Relaxed point defects in Y3Ga5O12 (Ia-3d)

Each is one defect in a periodic cell, named by the atoms that it adds and removes. Nearby atoms may have rearranged, and its site needn't be the most stable one. Unless it was free, the lattice is the bulk crystal's, which may come from another functional.

Si in place of one Ga atom (Ga19O48SiY12, charge -1), loosely relaxed in r2SCAN:
80
Lattice="6.1412 6.1412 -6.1412 6.1412 6.1412 6.1412 6.1412 -6.1412 -6.1412" pbc="T T T"
O 11.992 0.719 -10.463
Ga 10.815 0.013 -9.231
Ga 9.2 3.047 -9.179
O 13.497 2.423 -8.824
O 9.578 1.202 -8.505
Ga 12.265 3.092 -7.644
O 8.524 3.403 -7.353
O 7.937 -0.325 -6.839
O 6.74 -4.178 -6.582
O 11.606 1.832 -6.465
O 12.929 4.31 -6.414
Ga 9.202 -1.518 -6.186
Ga 6.101 -0.004 -6.072
Y 9.209 1.536 -6.14
Ga 9.215 4.616 -6.129
Y 15.357 4.594 -6.147
Ga 12.25 6.155 -6.102
O 6.781 1.838 -5.85
O 10.441 -0.328 -5.492
O 7.962 5.829 -5.532
O 14.099 6.469 -5.435
O 14.703 2.723 -4.958
O 8.475 -2.648 -4.94
O 9.906 3.402 -4.916
Y 6.151 -3.088 -4.614
Y 12.331 3.01 -4.561
Ga 6.172 3.099 -4.626
O 6.475 -0.659 -4.252
O 12.649 0.661 -4.326
O 11.857 5.53 -4.229
O 9.441 7.45 -3.869
O 8.837 1.202 -3.793
O 15.759 4.936 -3.792
O 4.967 2.398 -3.409
O 7.425 3.75 -3.434
O 13.483 8.474 -3.355
Y 10.741 -0.022 -3.098
Ga 3.146 3.037 -3.092
Ga 9.226 3.01 -3.085
Y 13.891 6.1 -3.076
Y 7.81 6.217 -3.127
Y 4.616 -0.021 -3.032
Ga 7.68 -0.016 -3.037
O 11.017 2.229 -2.759
O 13.688 3.683 -2.795
O 4.893 -2.39 -2.712
Si 11.192 5.346 -2.698
O 9.601 4.963 -2.462
O 8.88 -1.245 -2.376
O 2.784 1.199 -2.4
O 5.853 5.458 -1.859
O 6.499 0.685 -1.807
O 11.763 6.666 -1.843
Ga 12.162 3.349 -1.654
Y 6.169 3.095 -1.538
Y 12.238 9.23 -1.545
O 8.561 2.763 -1.226
O 3.806 3.424 -1.23
O 9.92 8.887 -1.247
O 4.307 -0.34 -0.672
O 10.411 0.322 -0.677
O 8.011 6.446 -0.695
Ga 12.281 0.089 -0.055
O 11.475 4.318 -0.098
Ga 9.194 1.524 0.001
Y 3.068 1.569 0.047
Ga 6.156 6.13 -0.027
Ga 9.23 7.669 -0.048
Y 9.189 4.602 0.115
O 5.476 1.854 0.307
O 11.621 10.467 0.325
O 6.824 4.281 0.367
O 10.412 6.513 0.755
O 9.83 2.673 1.284
Ga 6.134 3.026 1.552
O 8.856 4.883 2.417
O 4.912 3.764 2.714
Ga 3.072 3.037 3.03
Ga 7.683 6.157 3.084
O 6.463 5.459 4.281

Si in place of one Ga atom (Ga19O48SiY12, charge +1), relaxed in r2SCAN:
80
Lattice="6.1412 6.1412 -6.1412 6.1412 6.1412 6.1412 6.1412 -6.1412 -6.1412" pbc="T T T"
Ga 12.293 0.012 -12.268
O 11.966 0.689 -10.421
Ga 10.752 -0.007 -9.208
Ga 9.212 3.053 -9.188
O 13.564 2.371 -8.857
O 9.538 1.205 -8.512
Ga 12.311 3.068 -7.665
O 8.529 3.41 -7.355
O 7.94 -0.359 -6.83
O 6.835 -4.297 -6.483
O 11.627 1.812 -6.493
O 12.929 4.309 -6.421
Y 9.212 1.52 -6.15
Ga 9.195 -1.549 -6.134
Ga 6.122 -0.031 -6.12
Ga 9.224 4.604 -6.127
Y 15.357 4.604 -6.124
O 6.786 1.817 -5.852
O 10.434 -0.35 -5.473
O 8.015 5.83 -5.434
O 14.084 6.484 -5.445
O 8.577 -2.793 -4.892
O 14.671 2.717 -4.919
O 9.919 3.383 -4.924
Y 6.15 -3.091 -4.594
Y 12.285 3.004 -4.603
Ga 6.165 3.06 -4.609
O 6.489 -0.708 -4.29
O 12.624 0.663 -4.306
O 11.783 5.562 -4.216
O 8.873 1.216 -3.768
O 15.678 4.922 -3.761
O 9.721 7.285 -3.642
O 4.928 2.398 -3.409
O 7.42 3.754 -3.418
O 13.49 8.5 -3.371
Y 4.614 -0.008 -3.068
Ga 7.681 -0.007 -3.068
Y 10.749 -0.008 -3.067
Ga 9.239 3.048 -3.092
Ga 15.352 3.074 -3.085
Y 7.689 6.133 -3.065
Si 10.752 6.135 -3.069
Y 13.813 6.134 -3.064
Ga 9.24 9.224 -3.044
O 13.491 3.766 -2.761
O 4.93 -2.413 -2.723
O 11.059 2.367 -2.732
O 9.72 4.984 -2.499
O 8.873 -1.228 -2.365
O 2.739 1.23 -2.395
O 5.826 5.439 -1.856
O 11.782 6.702 -1.915
O 6.49 0.694 -1.844
Y 6.149 3.077 -1.54
Ga 12.282 3.073 -1.536
Y 12.283 9.261 -1.529
O 8.578 2.779 -1.243
O 3.739 3.419 -1.247
O 9.918 8.885 -1.212
O 4.307 -0.343 -0.692
O 10.435 0.336 -0.661
O 8.015 6.438 -0.699
O 11.586 4.275 -0.316
Y 3.081 1.531 -0.054
Ga 6.126 0.017 -0.015
Ga 9.196 1.537 -0.001
Ga 6.15 6.114 -0.009
Ga 9.225 7.665 -0.008
Y 9.22 4.596 0.064
O 5.446 1.847 0.322
O 6.833 4.281 0.35
O 11.626 10.456 0.359
O 10.445 6.468 0.701
O 9.878 2.706 1.257
Ga 6.14 3.049 1.543
O 8.879 4.895 2.403
O 4.918 3.76 2.738
Ga 7.681 6.134 3.075
O 6.483 5.462 4.314
